Relaxed surfaces of Cs2NaScBr6 (Fm-3m)

Miller indices refer to the conventional cell with roughly a = 10.9 Å. A slab's termination, or an adsorbate's site, needn't be the most stable one. Unless it was free, the lattice is the bulk crystal's, which may come from another functional.

A (110) slab (18 Br, 6 Cs, 3 Na and 3 Sc atoms), relaxed in r2SCAN+rVV10:
30
Lattice="7.7619 0 0 0 10.977 0 0 0 27.8715" pbc="T T F"
Br 1.947 0 8.235
Br 5.815 0 8.235
Sc 3.881 0 9.886
Br 3.881 2.699 10.041
Br 3.881 8.278 10.041
Na 3.881 5.489 10.14
Cs 0 2.43 10.21
Cs 0 8.547 10.21
Br 2.074 0 11.958
Br 5.688 0 11.958
Br 1.837 5.489 12.041
Br 5.925 5.489 12.041
Na 0 0 13.936
Cs 3.881 2.674 13.936
Br 0 2.859 13.936
Sc 0 5.489 13.936
Br 0 8.118 13.936
Cs 3.881 8.303 13.936
Br 1.837 5.489 15.83
Br 5.925 5.489 15.83
Br 2.074 0 15.914
Br 5.688 0 15.914
Cs 0 2.43 17.662
Na 3.881 5.489 17.732
Cs 0 8.547 17.662
Br 3.881 2.699 17.831
Br 3.881 8.278 17.831
Sc 3.881 0 17.986
Br 1.947 0 19.637
Br 5.815 0 19.637

A (100) slab (18 Br, 6 Cs, 3 Na and 3 Sc atoms), relaxed in r2SCAN+rVV10 with the first 10 atoms held:
30
Lattice="7.7619 0 0 0 7.7619 0 0 0 30.2083" pbc="T T F"
Sc 0 0 13.679
Br 1.865 1.865 13.679
Br 5.897 1.865 13.679
Na 3.881 3.881 13.679
Br 1.865 5.897 13.679
Br 5.897 5.897 13.679
Br 0 0 16.316
Cs 3.881 0 16.423
Cs 0 3.881 16.423
Br 3.881 3.881 16.53
Na 0 0 8.081
Br 2.058 2.058 8.095
Br 5.703 2.058 8.095
Br 2.058 5.703 8.095
Br 5.703 5.703 8.095
Sc 3.881 3.881 8.394
Cs 3.881 0 10.832
Cs 0 3.881 10.832
Br 3.881 3.881 10.916
Br 0 0 11.012
Br 2.017 2.017 19.124
Br 5.745 2.017 19.124
Br 2.017 5.745 19.124
Br 5.745 5.745 19.124
Sc 3.881 3.881 19.172
Na 0 0 19.375
Cs 3.881 0 21.65
Cs 0 3.881 21.65
Br 3.881 3.881 21.828
Br 0 0 22.18

A (111) slab (24 Br, 8 Cs, 4 Na and 4 Sc atoms), relaxed in r2SCAN+rVV10 with the first 18 atoms held:
40
Lattice="7.7619 0 0 0 13.444 0 0 0 29.0552" pbc="T T F"
Cs 0 0 12.943
Br 3.881 0.087 12.881
Br 2.016 3.317 12.881
Br 5.746 3.317 12.881
Cs 3.881 6.722 12.943
Br 0 6.809 12.881
Br 1.865 10.039 12.881
Br 5.897 10.039 12.881
Na 0 4.481 14.528
Na 3.881 11.203 14.528
Cs 3.881 2.241 16.112
Cs 0 8.963 16.112
Br 0 2.153 16.174
Br 2.016 5.645 16.174
Br 5.746 5.645 16.174
Br 3.881 8.875 16.174
Br 1.865 12.367 16.174
Br 5.897 12.367 16.174
Na 0 0.005 8.434
Br 0 11.094 9.737
Br 2.035 1.176 9.76
Br 5.727 1.176 9.76
Br 3.881 4.431 9.864
Br 1.895 7.859 9.85
Br 5.867 7.859 9.85
Cs 0 4.616 10.021
Cs 3.881 11.034 10.102
Sc 3.881 2.319 11.319
Sc 0 8.887 11.272
Sc 0 13.366 17.736
Sc 3.881 6.798 17.783
Cs 0 4.651 18.953
Cs 3.881 11.068 19.034
Br 1.986 7.826 19.205
Br 5.776 7.826 19.205
Br 0 11.254 19.191
Br 1.846 1.064 19.295
Br 5.916 1.064 19.295
Br 3.881 4.591 19.318
Na 3.881 2.235 20.621

A (210) slab (30 Br, 10 Cs, 5 Na and 5 Sc atoms), relaxed in r2SCAN+rVV10 with the first 20 atoms held:
50
Lattice="10.977 0 0 -5.4885 12.2727 0 0 0 29.7363" pbc="T T F"
Br 5.489 12.177 13.003
Br 5.489 0.096 13.099
Cs -2.744 6.136 13.051
Cs 2.744 6.136 13.051
Br 5.489 8.639 14.183
Na 0 2.455 14.278
Br 2.851 2.455 14.278
Sc 5.489 2.455 14.278
Br 8.126 2.455 14.278
Br 0 8.543 14.374
Br 5.489 4.813 15.458
Cs -2.744 11.045 15.506
Cs 2.744 11.045 15.506
Br 0 5.005 15.554
Br 5.489 1.275 16.637
Br -2.637 7.364 16.733
Sc 0 7.364 16.733
Br 2.637 7.364 16.733
Na 5.489 7.364 16.733
Br 0 1.179 16.829
Br 0 2.531 8.2
Br 2.629 4.768 9.314
Br 8.348 4.768 9.314
Na 5.489 5.062 9.381
Sc 0 4.706 9.503
Br 5.489 11.058 9.493
Br 0 7.216 10.145
Cs 2.516 1.191 10.739
Cs 8.461 1.191 10.739
Br 5.489 7.421 10.739
Na 0 9.624 11.746
Sc 5.489 9.814 11.733
Br 5.489 3.547 11.841
Br 0 3.796 11.866
Br -2.817 9.871 11.871
Br 2.817 9.871 11.871
Cs 2.645 3.728 17.923
Cs 8.332 3.728 17.923
Br 5.489 10.021 17.869
Br 0 9.735 17.955
Na 5.489 0.015 19.12
Br 0 6.247 19.126
Br 2.697 0.017 19.225
Br 8.28 0.017 19.225
Sc 0 0.078 19.309
Br 5.489 6.019 19.3
Cs -3.009 8.572 20.054
Cs 3.009 8.572 20.054
Br 0 2.415 20.329
Br 5.489 10.895 21.462

A (331) slab (30 Br, 10 Cs, 5 Na and 5 Sc atoms), relaxed in r2SCAN+rVV10 with the first 21 atoms held:
50
Lattice="7.7619 0 0 3.881 16.9167 0 0 0 30.0833" pbc="T T F"
Sc 7.762 7.123 12.523
Br 7.762 4.556 13.128
Cs 3.881 4.452 13.153
Br 5.746 12.927 13.227
Br 9.778 12.927 13.227
Na 7.762 1.781 13.783
Br 1.865 7.551 14.338
Br 5.897 7.551 14.338
Br 3.881 15.922 14.437
Cs 7.762 16.026 14.412
Sc 3.881 13.355 15.042
Br 3.881 10.788 15.647
Br 2.016 2.243 15.745
Br 5.746 2.243 15.745
Cs 7.762 10.684 15.671
Na 3.881 8.013 16.301
Cs 7.762 5.342 16.93
Br 5.746 13.783 16.857
Br 9.778 13.783 16.857
Br 3.881 5.238 16.955
Sc 3.881 2.671 17.56
Br 1.939 0.381 8.22
Br 5.823 0.38 8.22
Na 3.881 6.067 8.968
Br 3.881 3.407 9.244
Cs 7.762 3.232 9.605
Sc 3.881 0.767 9.832
Br 1.848 6.747 10.629
Br 5.914 6.747 10.629
Br 7.761 15.112 10.579
Cs 3.881 15.458 10.784
Na 7.762 12.484 11.407
Br 2.088 1.313 11.825
Br 5.674 1.313 11.825
Br 7.762 9.721 11.837
Cs 3.881 9.68 12.263
Cs 7.762 0.315 18.076
Br 5.956 8.514 18.087
Br 9.568 8.514 18.087
Br 7.761 16.906 18.08
Na 7.762 14.193 18.802
Br 2.01 3.064 19.293
Br 5.752 3.064 19.293
Cs 3.881 11.151 19.449
Br 7.762 11.52 19.415
Sc 7.762 8.815 20.175
Cs 3.881 6.302 20.53
Br 7.762 6.261 20.471
Br 5.826 9.251 21.77
Br 9.698 9.251 21.77

A (311) slab (24 Br, 8 Cs, 4 Na and 4 Sc atoms), relaxed in r2SCAN+rVV10 with the first 14 atoms held:
40
Lattice="7.7619 0 0 -3.881 12.8717 0 0 0 29.5865" pbc="T T F"
Br 0 1.216 13.058
Cs 3.881 1.17 13.155
Br -1.865 7.674 13.187
Br 1.865 7.674 13.187
Sc 0 9.361 13.982
Cs 0 4.681 14.809
Br -1.865 11.048 14.777
Br 1.865 11.048 14.777
Br 3.881 4.635 14.906
Na 0 0 15.637
Br 0 8.237 16.367
Br 2.016 1.824 16.497
Br 5.746 1.824 16.497
Cs 3.881 8.191 16.464
Br 0 3.671 8.348
Cs 3.881 3.741 8.605
Na 0 11.879 9.207
Br 1.834 0.685 9.714
Br 5.928 0.685 9.714
Br 3.881 7.16 9.654
Cs 0 6.836 10.203
Sc 0 2.375 10.674
Br 0 10.361 11.426
Br 1.881 3.971 11.547
Br 5.881 3.971 11.547
Cs 3.881 10.457 11.767
Na 3.881 5.916 12.311
Sc 3.881 3.524 17.433
Br 1.954 5.202 18.036
Br 5.808 5.202 18.036
Br 3.881 11.619 18.042
Cs 0 11.693 18.419
Na 0 7.063 19.131
Cs 0 2.133 19.716
Br 3.881 2.371 19.701
Br -2.079 8.822 19.836
Br 2.079 8.822 19.836
Sc 3.881 10.66 20.413
Br -2.065 12.153 21.371
Br 2.065 12.153 21.371
